Relaxed surfaces of NiIrSi4 (Aea2)

Miller indices refer to the conventional cell with roughly a = 5.6 Å, b = 5.6 Å, c = 10.4 Å. A slab's termination, or an adsorbate's site, needn't be the most stable one. Unless it was free, the lattice is the bulk crystal's, which may come from another functional.

A (111) slab (6 Ir, 6 Ni and 24 Si atoms), relaxed in r2SCAN with the first 12 atoms held:
36
Lattice="6.0048 0 0 2.5671 7.4235 0 0 0 24.4206" pbc="T T F"
Si 3.021 1.857 10.846
Si 3.799 4.106 10.845
Si 5 0.377 11.71
Si 6.267 4.048 11.716
Si 4.305 6.828 11.961
Ir 0.916 1.768 12.215
Ir 2.199 5.479 12.215
Ni 3.201 0.977 13.107
Ni 4.485 4.689 13.107
Si 2.515 3.293 13.414
Si 6.283 6.148 13.535
Si 4.984 2.436 13.576
Si 5.639 5.076 7.288
Si 6.458 7.401 7.261
Si 1.499 3.69 7.967
Si 2.773 7.315 7.95
Ir 2.185 1.345 8.466
Ir 3.49 5.027 8.534
Si 4.097 2.739 8.645
Ni 4.456 0.553 9.528
Ni 5.756 4.237 9.536
Si 5.098 6.566 9.63
Si 6.321 1.972 9.825
Si 7.573 5.701 9.861
Si 1.255 0.821 14.491
Si 3.077 6.024 14.484
Si 3.713 0.791 15.384
Si 5.075 4.497 15.395
Si 1.702 3.574 15.7
Ir 6.965 5.945 15.842
Ir 5.644 2.178 15.861
Ni 3.29 5.141 16.607
Ni 1.952 1.374 16.655
Si 2.658 7.394 16.903
Si 3.675 2.891 17.021
Si 5.022 6.585 17.036

A (111) slab (6 Ir, 6 Ni and 24 Si atoms), relaxed in r2SCAN with the first 19 atoms held:
36
Lattice="6.0048 0 0 2.5671 7.4235 0 0 0 24.4206" pbc="T T F"
Si 5.639 5.076 6.038
Si 6.458 7.401 6.011
Si 1.499 3.69 6.717
Si 2.773 7.315 6.7
Ir 2.185 1.345 7.216
Ir 3.49 5.027 7.284
Si 4.097 2.739 7.395
Ni 4.456 0.553 8.278
Ni 5.756 4.237 8.286
Si 5.098 6.566 8.38
Si 6.321 1.972 8.575
Si 7.573 5.701 8.611
Si 3.021 1.857 9.596
Si 3.799 4.106 9.595
Si 5 0.377 10.46
Si 6.267 4.048 10.466
Si 4.305 6.828 10.711
Ir 0.916 1.768 10.965
Ir 2.199 5.479 10.965
Ni 3.214 0.992 11.865
Ni 4.488 4.672 11.874
Si 2.453 3.316 12.246
Si 4.994 2.434 12.339
Si 6.288 6.146 12.285
Si 1.256 0.825 13.246
Si 3.078 6.026 13.239
Si 3.71 0.796 14.139
Si 5.075 4.497 14.156
Si 1.678 3.585 14.516
Ir 5.642 2.175 14.633
Ir 6.965 5.954 14.602
Ni 1.952 1.376 15.419
Ni 3.291 5.147 15.37
Si 2.659 7.394 15.664
Si 3.677 2.893 15.788
Si 5.023 6.589 15.797

A (111) slab with H added as an adsorbate (1 H, 6 Ir, 6 Ni and 24 Si atoms), relaxed in r2SCAN with the first 19 atoms held:
37
Lattice="6.0048 0 0 2.5671 7.4235 0 0 0 24.4206" pbc="T T F"
Si 3.675 2.891 6.149
Si 5.022 6.585 6.134
Si 2.658 7.394 6.268
Ni 1.952 1.374 6.516
Ni 3.29 5.141 6.563
Ir 5.644 2.178 7.31
Ir 6.965 5.945 7.329
Si 1.702 3.574 7.471
Si 3.713 0.791 7.787
Si 5.075 4.497 7.775
Si 1.255 0.821 8.68
Si 3.077 6.024 8.686
Si 4.984 2.436 9.595
Si 6.283 6.148 9.636
Si 2.515 3.293 9.757
Ni 3.201 0.977 10.063
Ni 4.485 4.689 10.063
Ir 0.916 1.768 10.956
Ir 2.199 5.479 10.956
Si 4.292 6.832 11.284
Si 4.985 0.388 11.429
Si 6.259 4.047 11.413
Si 2.927 1.879 12.404
Si 3.729 4.121 12.375
Si 6.259 1.997 13.349
Si 7.537 5.712 13.291
Ni 4.433 0.573 13.617
Ni 5.721 4.242 13.602
Si 5.086 6.567 13.582
Ir 3.459 5.005 14.628
Ir 2.175 1.37 14.688
Si 4.216 2.699 14.952
Si 1.488 3.683 15.137
Si 2.761 7.317 15.149
Si 5.616 5.09 15.83
Si 6.419 7.387 15.849
H 5.01 2.442 16.193

A (111) slab with H added as an adsorbate (1 H, 6 Ir, 6 Ni and 24 Si atoms), relaxed in r2SCAN with the first 19 atoms held:
37
Lattice="6.0048 0 0 2.5671 7.4235 0 0 0 24.4206" pbc="T T F"
Si 5.639 5.076 6.038
Si 6.458 7.401 6.011
Si 1.499 3.69 6.717
Si 2.773 7.315 6.7
Ir 2.185 1.345 7.216
Ir 3.49 5.027 7.284
Si 4.097 2.739 7.395
Ni 4.456 0.553 8.278
Ni 5.756 4.237 8.286
Si 5.098 6.566 8.38
Si 6.321 1.972 8.575
Si 7.573 5.701 8.611
Si 3.021 1.857 9.596
Si 3.799 4.106 9.595
Si 5 0.377 10.46
Si 6.267 4.048 10.466
Si 4.305 6.828 10.711
Ir 0.916 1.768 10.965
Ir 2.199 5.479 10.965
Ni 3.216 1 11.842
Ni 4.489 4.676 11.852
Si 4.996 2.436 12.332
Si 2.458 3.318 12.254
Si 6.288 6.155 12.28
Si 1.264 0.818 13.243
Si 3.084 6.017 13.246
Si 3.707 0.796 14.134
Si 5.097 4.487 14.145
Si 1.665 3.59 14.519
Ir 5.647 2.155 14.618
Ir 6.973 5.969 14.598
Ni 1.93 1.375 15.404
Ni 3.289 5.13 15.357
Si 3.685 2.863 15.756
Si 4.988 6.602 15.75
Si 8.56 7.413 15.986
H 5.675 0.08 17.442

A (111) slab with CO added as an adsorbate (1 C, 6 Ir, 6 Ni, 1 O and 24 Si atoms), relaxed in r2SCAN with the first 19 atoms held:
38
Lattice="6.0048 0 0 2.5671 7.4235 0 0 0 24.4206" pbc="T T F"
Si 3.675 2.891 6.149
Si 5.022 6.585 6.134
Si 2.658 7.394 6.268
Ni 1.952 1.374 6.516
Ni 3.29 5.141 6.563
Ir 5.644 2.178 7.31
Ir 6.965 5.945 7.329
Si 1.702 3.574 7.471
Si 3.713 0.791 7.787
Si 5.075 4.497 7.775
Si 1.255 0.821 8.68
Si 3.077 6.024 8.686
Si 4.984 2.436 9.595
Si 6.283 6.148 9.636
Si 2.515 3.293 9.757
Ni 3.201 0.977 10.063
Ni 4.485 4.689 10.063
Ir 0.916 1.768 10.956
Ir 2.199 5.479 10.956
Si 4.295 6.84 11.265
Si 6.263 4.044 11.436
Si 4.985 0.39 11.45
Si 2.942 1.862 12.407
Si 3.742 4.111 12.354
Si 7.524 5.72 13.276
Si 6.282 1.967 13.363
Si 5.08 6.578 13.541
Ni 4.441 0.559 13.67
Ni 5.72 4.211 13.655
Ir 3.46 5.053 14.575
Ir 2.204 1.353 14.716
Si 4.206 2.737 14.968
Si 1.538 3.671 15.053
Si 2.773 7.323 15.186
Si 5.598 4.98 15.894
Si 6.421 7.343 15.925
C 5.064 3.211 16.723
O 5.044 2.746 17.806

A (111) slab with CO added as an adsorbate (1 C, 6 Ir, 6 Ni, 1 O and 24 Si atoms), relaxed in r2SCAN with the first 19 atoms held:
38
Lattice="6.0048 0 0 2.5671 7.4235 0 0 0 24.4206" pbc="T T F"
Si 5.639 5.076 6.038
Si 6.458 7.401 6.011
Si 1.499 3.69 6.717
Si 2.773 7.315 6.7
Ir 2.185 1.345 7.216
Ir 3.49 5.027 7.284
Si 4.097 2.739 7.395
Ni 4.456 0.553 8.278
Ni 5.756 4.237 8.286
Si 5.098 6.566 8.38
Si 6.321 1.972 8.575
Si 7.573 5.701 8.611
Si 3.021 1.857 9.596
Si 3.799 4.106 9.595
Si 5 0.377 10.46
Si 6.267 4.048 10.466
Si 4.305 6.828 10.711
Ir 0.916 1.768 10.965
Ir 2.199 5.479 10.965
Ni 3.209 0.984 11.916
Ni 4.479 4.657 11.864
Si 5.002 2.405 12.337
Si 2.47 3.287 12.254
Si 6.278 6.136 12.267
Si 3.103 6.018 13.245
Si 1.27 0.86 13.26
Si 5.084 4.473 14.114
Si 3.669 0.781 14.212
Si 1.696 3.56 14.521
Ir 5.693 2.144 14.621
Ir 6.957 5.91 14.564
Ni 3.303 5.129 15.369
Si 2.657 7.345 15.496
Ni 1.974 1.36 15.758
Si 3.77 2.942 15.793
Si 5.057 6.471 15.857
C 1.82 1.669 17.494
O 1.729 1.841 18.62

A (111) slab (6 Ir, 6 Ni and 24 Si atoms), relaxed in r2SCAN with the first 19 atoms held:
36
Lattice="6.0048 0 0 2.5671 7.4235 0 0 0 24.4206" pbc="T T F"
Si 3.675 2.891 6.149
Si 5.022 6.585 6.134
Si 2.658 7.394 6.268
Ni 1.952 1.374 6.516
Ni 3.29 5.141 6.563
Ir 5.644 2.178 7.31
Ir 6.965 5.945 7.329
Si 1.702 3.574 7.471
Si 3.713 0.791 7.787
Si 5.075 4.497 7.775
Si 1.255 0.821 8.68
Si 3.077 6.024 8.686
Si 4.984 2.436 9.595
Si 6.283 6.148 9.636
Si 2.515 3.293 9.757
Ni 3.201 0.977 10.063
Ni 4.485 4.689 10.063
Ir 0.916 1.768 10.956
Ir 2.199 5.479 10.956
Si 4.286 6.835 11.28
Si 4.991 0.381 11.425
Si 6.261 4.049 11.411
Si 2.926 1.839 12.372
Si 3.747 4.159 12.355
Si 6.289 1.98 13.346
Si 7.55 5.707 13.307
Ni 4.431 0.556 13.626
Ni 5.731 4.245 13.615
Si 5.089 6.565 13.577
Si 4.067 2.748 14.474
Ir 2.153 1.356 14.722
Ir 3.464 5.035 14.661
Si 1.468 3.701 15.207
Si 2.739 7.324 15.224
Si 5.613 5.087 15.886
Si 6.429 7.41 15.912

A (113) slab (8 Ir, 8 Ni and 32 Si atoms), relaxed in r2SCAN with the first 24 atoms held:
48
Lattice="7.8549 0 0 1.9674 7.9407 0 0 0 23.8159" pbc="T T F"
Si 7.848 4.556 5.913
Si 3.911 0.056 6.15
Si 0.011 0.041 6.15
Ni 1.934 5.688 6.369
Ni 5.917 5.696 6.37
Si 2.668 3.506 6.656
Si 5.195 3.501 6.663
Ir 5.915 1.129 7.063
Ir 1.938 1.157 7.062
Si 3.927 6.609 7.14
Si 7.852 6.638 7.242
Si 7.85 2.651 7.356
Si 3.925 1.518 8.543
Si 1.986 5.229 8.57
Si 5.869 5.233 8.566
Ni 1.962 2.905 8.924
Ni 5.89 2.905 8.924
Si 1.187 0.635 9.341
Si 6.663 0.636 9.341
Ir 3.927 6.204 9.645
Ir 7.855 6.204 9.645
Si 3.929 3.758 9.899
Si 7.851 3.79 9.87
Si 5.892 7.694 10.139
Si 1.933 2.329 11.199
Si 5.918 2.304 11.203
Si 1.973 6.531 11.179
Ni 3.932 7.935 11.558
Ni 7.863 7.909 11.59
Si 4.7 5.682 12.008
Si 7.06 5.667 12.006
Ir 3.926 3.303 12.25
Ir 7.846 3.311 12.257
Si 3.923 0.909 12.494
Si 7.869 0.874 12.53
Si 1.975 4.786 12.795
Si 3.953 7.336 13.872
Si 7.852 7.348 13.885
Si 5.903 3.717 14.093
Ni 3.951 5.008 14.201
Ni 7.85 5.03 14.18
Si 0.754 2.773 14.595
Si 3.167 2.775 14.617
Ir 3.945 0.472 14.82
Ir 7.847 0.451 14.833
Si 1.972 5.976 15.026
Si 5.903 6.023 15.094
Si 5.909 1.691 15.309

A (113) slab (8 Ir, 8 Ni and 32 Si atoms), relaxed in r2SCAN with the first 24 atoms held:
48
Lattice="7.8549 0 0 1.9674 7.9407 0 0 0 23.8159" pbc="T T F"
Si 5.904 1.691 6.004
Si 5.895 6.016 6.225
Si 1.966 5.969 6.302
Ir 7.837 0.442 6.48
Ir 3.943 0.464 6.488
Si 0.75 2.766 6.709
Si 3.162 2.771 6.687
Ni 3.945 5.013 7.123
Ni 7.842 5.034 7.147
Si 5.897 3.713 7.223
Si 3.949 7.333 7.444
Si 7.843 7.345 7.438
Si 1.962 4.78 8.543
Si 7.854 0.844 8.783
Si 3.921 0.876 8.812
Ir 3.925 3.29 9.038
Ir 7.852 3.29 9.038
Si 4.7 5.663 9.341
Si 7.08 5.662 9.341
Ni 3.927 7.932 9.758
Ni 7.855 7.932 9.758
Si 1.939 2.319 10.116
Si 5.911 2.315 10.112
Si 1.963 6.545 10.139
Si 5.879 7.698 11.204
Si 3.929 3.743 11.422
Si 7.85 3.766 11.48
Ir 3.919 6.197 11.659
Ir 7.854 6.213 11.652
Si 1.196 0.61 12.042
Si 6.666 0.636 12.011
Ni 1.972 2.878 12.353
Ni 5.879 2.872 12.37
Si 1.982 5.164 12.698
Si 5.862 5.173 12.703
Si 3.915 1.533 12.835
Si 7.845 2.64 13.986
Si 7.848 6.643 14.048
Si 3.921 6.609 14.154
Ir 5.915 1.133 14.28
Ir 1.929 1.17 14.288
Si 2.671 3.503 14.664
Si 5.191 3.498 14.652
Ni 1.929 5.677 14.908
Ni 5.913 5.687 14.906
Si 0.008 0.017 15.175
Si 3.906 0.035 15.175
Si 7.845 4.569 15.385

A (113) slab with H added as an adsorbate (1 H, 8 Ir, 8 Ni and 32 Si atoms), relaxed in r2SCAN with the first 24 atoms held:
49
Lattice="7.8549 0 0 1.9674 7.9407 0 0 0 23.8159" pbc="T T F"
Si 7.848 4.556 5.913
Si 3.911 0.056 6.15
Si 0.011 0.041 6.15
Ni 1.934 5.688 6.369
Ni 5.917 5.696 6.37
Si 2.668 3.506 6.656
Si 5.195 3.501 6.663
Ir 5.915 1.129 7.063
Ir 1.938 1.157 7.062
Si 3.927 6.609 7.14
Si 7.852 6.638 7.242
Si 7.85 2.651 7.356
Si 3.925 1.518 8.543
Si 1.986 5.229 8.57
Si 5.869 5.233 8.566
Ni 1.962 2.905 8.924
Ni 5.89 2.905 8.924
Si 1.187 0.635 9.341
Si 6.663 0.636 9.341
Ir 3.927 6.204 9.645
Ir 7.855 6.204 9.645
Si 3.929 3.758 9.899
Si 7.851 3.79 9.87
Si 5.892 7.694 10.139
Si 1.939 2.331 11.194
Si 5.916 2.296 11.198
Si 1.974 6.521 11.18
Ni 3.931 7.928 11.561
Ni 7.86 7.898 11.588
Si 7.06 5.649 11.996
Si 4.7 5.673 12.007
Ir 7.84 3.286 12.249
Ir 3.94 3.29 12.256
Si 3.924 0.899 12.486
Si 7.863 0.864 12.521
Si 1.973 4.756 12.777
Si 7.852 7.342 13.882
Si 3.948 7.375 13.893
Si 5.897 3.668 14.093
Ni 3.943 5.025 14.187
Ni 7.85 5.02 14.153
Si 0.727 2.753 14.604
Si 3.187 2.759 14.617
Ir 7.803 0.437 14.812
Ir 3.985 0.455 14.8
Si 1.963 5.975 14.99
Si 5.904 6.014 15.03
Si 5.905 1.82 15.57
H 5.903 2.289 16.988

A (113) slab with H added as an adsorbate (1 H, 8 Ir, 8 Ni and 32 Si atoms), relaxed in r2SCAN with the first 24 atoms held:
49
Lattice="7.8549 0 0 1.9674 7.9407 0 0 0 23.8159" pbc="T T F"
Si 5.904 1.691 6.004
Si 5.895 6.016 6.225
Si 1.966 5.969 6.302
Ir 7.837 0.442 6.48
Ir 3.943 0.464 6.488
Si 0.75 2.766 6.709
Si 3.162 2.771 6.687
Ni 3.945 5.013 7.123
Ni 7.842 5.034 7.147
Si 5.897 3.713 7.223
Si 3.949 7.333 7.444
Si 7.843 7.345 7.438
Si 1.962 4.78 8.543
Si 7.854 0.844 8.783
Si 3.921 0.876 8.812
Ir 3.925 3.29 9.038
Ir 7.852 3.29 9.038
Si 4.7 5.663 9.341
Si 7.08 5.662 9.341
Ni 3.927 7.932 9.758
Ni 7.855 7.932 9.758
Si 1.939 2.319 10.116
Si 5.911 2.315 10.112
Si 1.963 6.545 10.139
Si 5.886 7.709 11.207
Si 3.926 3.742 11.412
Si 7.848 3.765 11.478
Ir 3.924 6.208 11.637
Ir 7.854 6.21 11.704
Si 1.198 0.62 12.033
Si 6.665 0.644 12.015
Ni 1.962 2.891 12.349
Ni 5.886 2.879 12.367
Si 2.004 5.169 12.664
Si 5.845 5.171 12.672
Si 3.919 1.552 12.832
Si 7.844 2.619 14.015
Si 3.922 6.623 14.11
Si 7.846 6.657 14.118
Ir 5.909 1.145 14.281
Ir 1.939 1.18 14.273
Si 2.675 3.528 14.638
Si 5.179 3.526 14.629
Ni 1.949 5.706 14.86
Ni 5.895 5.711 14.861
Si 0.015 0.045 15.147
Si 3.903 0.052 15.151
Si 7.852 4.538 15.412
H 7.84 4.263 16.877

A (113) slab with H added as an adsorbate (1 H, 8 Ir, 8 Ni and 32 Si atoms), relaxed in r2SCAN with the first 24 atoms held:
49
Lattice="7.8549 0 0 1.9674 7.9407 0 0 0 23.8159" pbc="T T F"
Si 5.904 1.691 6.004
Si 5.895 6.016 6.225
Si 1.966 5.969 6.302
Ir 7.837 0.442 6.48
Ir 3.943 0.464 6.488
Si 0.75 2.766 6.709
Si 3.162 2.771 6.687
Ni 3.945 5.013 7.123
Ni 7.842 5.034 7.147
Si 5.897 3.713 7.223
Si 3.949 7.333 7.444
Si 7.843 7.345 7.438
Si 1.962 4.78 8.543
Si 7.854 0.844 8.783
Si 3.921 0.876 8.812
Ir 3.925 3.29 9.038
Ir 7.852 3.29 9.038
Si 4.7 5.663 9.341
Si 7.08 5.662 9.341
Ni 3.927 7.932 9.758
Ni 7.855 7.932 9.758
Si 1.939 2.319 10.116
Si 5.911 2.315 10.112
Si 1.963 6.545 10.139
Si 5.878 7.695 11.196
Si 3.922 3.74 11.422
Si 7.844 3.766 11.476
Ir 3.919 6.192 11.655
Ir 7.857 6.211 11.652
Si 1.197 0.613 12.035
Si 6.661 0.634 12.011
Ni 1.966 2.893 12.374
Ni 5.869 2.865 12.371
Si 1.982 5.187 12.736
Si 5.865 5.164 12.698
Si 3.915 1.526 12.834
Si 7.847 2.64 13.961
Si 7.852 6.645 14.034
Si 3.916 6.593 14.125
Ir 5.921 1.127 14.292
Ir 1.924 1.152 14.286
Si 2.675 3.473 14.7
Si 5.193 3.487 14.663
Ni 5.907 5.691 14.901
Ni 1.924 5.669 14.974
Si 3.903 0.039 15.149
Si 7.864 0.056 15.196
Si 7.808 4.561 15.349
H 1.966 6.841 16.298

A (113) slab with CO added as an adsorbate (1 C, 8 Ir, 8 Ni, 1 O and 32 Si atoms), relaxed in r2SCAN with the first 24 atoms held:
50
Lattice="7.8549 0 0 1.9674 7.9407 0 0 0 23.8159" pbc="T T F"
Si 7.848 4.556 5.913
Si 3.911 0.056 6.15
Si 0.011 0.041 6.15
Ni 1.934 5.688 6.369
Ni 5.917 5.696 6.37
Si 2.668 3.506 6.656
Si 5.195 3.501 6.663
Ir 5.915 1.129 7.063
Ir 1.938 1.157 7.062
Si 3.927 6.609 7.14
Si 7.852 6.638 7.242
Si 7.85 2.651 7.356
Si 3.925 1.518 8.543
Si 1.986 5.229 8.57
Si 5.869 5.233 8.566
Ni 1.962 2.905 8.924
Ni 5.89 2.905 8.924
Si 1.187 0.635 9.341
Si 6.663 0.636 9.341
Ir 3.927 6.204 9.645
Ir 7.855 6.204 9.645
Si 3.929 3.758 9.899
Si 7.851 3.79 9.87
Si 5.892 7.694 10.139
Si 1.941 2.329 11.194
Si 5.924 2.302 11.201
Si 1.97 6.523 11.174
Ni 3.917 7.931 11.576
Ni 7.859 7.893 11.597
Si 7.067 5.638 11.992
Si 4.704 5.671 11.997
Ir 3.941 3.303 12.258
Ir 7.849 3.293 12.268
Si 3.923 0.901 12.487
Si 7.849 0.841 12.585
Si 1.98 4.751 12.739
Si 3.974 7.337 13.877
Si 7.898 7.331 13.888
Si 5.923 3.692 14.033
Ni 3.953 5 14.214
Ni 7.869 5.016 14.197
Si 0.799 2.745 14.541
Si 3.197 2.747 14.594
Ir 3.995 0.448 14.816
Si 1.977 5.883 14.984
Ir 7.912 0.43 15.056
Si 5.904 6.008 15.086
Si 5.896 1.677 15.279
C 0.719 0.425 16.853
O 1.096 0.442 17.933

A (113) slab with CO added as an adsorbate (1 C, 8 Ir, 8 Ni, 1 O and 32 Si atoms), relaxed in r2SCAN with the first 24 atoms held:
50
Lattice="7.8549 0 0 1.9674 7.9407 0 0 0 23.8159" pbc="T T F"
Si 5.904 1.691 6.004
Si 5.895 6.016 6.225
Si 1.966 5.969 6.302
Ir 7.837 0.442 6.48
Ir 3.943 0.464 6.488
Si 0.75 2.766 6.709
Si 3.162 2.771 6.687
Ni 3.945 5.013 7.123
Ni 7.842 5.034 7.147
Si 5.897 3.713 7.223
Si 3.949 7.333 7.444
Si 7.843 7.345 7.438
Si 1.962 4.78 8.543
Si 7.854 0.844 8.783
Si 3.921 0.876 8.812
Ir 3.925 3.29 9.038
Ir 7.852 3.29 9.038
Si 4.7 5.663 9.341
Si 7.08 5.662 9.341
Ni 3.927 7.932 9.758
Ni 7.855 7.932 9.758
Si 1.939 2.319 10.116
Si 5.911 2.315 10.112
Si 1.963 6.545 10.139
Si 5.88 7.698 11.193
Si 3.929 3.75 11.413
Si 7.85 3.763 11.477
Ir 3.919 6.198 11.657
Ir 7.83 6.204 11.67
Si 1.192 0.613 12.036
Si 6.66 0.632 12.017
Ni 1.974 2.87 12.354
Ni 5.884 2.89 12.381
Si 1.972 5.168 12.676
Si 3.92 1.543 12.794
Si 5.85 5.212 12.776
Si 7.842 2.655 13.993
Si 3.906 6.617 14.114
Si 7.81 6.626 14.072
Ir 5.915 1.139 14.289
Ir 1.935 1.165 14.291
Si 2.659 3.519 14.627
Si 5.137 3.482 14.604
Ni 1.943 5.713 14.884
Si 3.918 0.138 15.12
Si 7.862 0.053 15.141
Ni 5.853 5.695 15.118
Si 7.951 4.569 15.407
C 5.333 5.617 16.811
O 4.984 5.556 17.897
